Relaxed crystal structures

Ac2MgVO6 (R-3), relaxed in r2SCAN+U:
{"group": "R-3", "cell": {"a": 5.641, "c": 13.565}, "sites": [["Mg", "3a", 0, 0, 0], ["Ac", "6c", 0, 0, 0.2503], ["V", "3b", 0, 0, 0.5], ["O", "18f", 0.0092, 0.4641, 0.247]]}
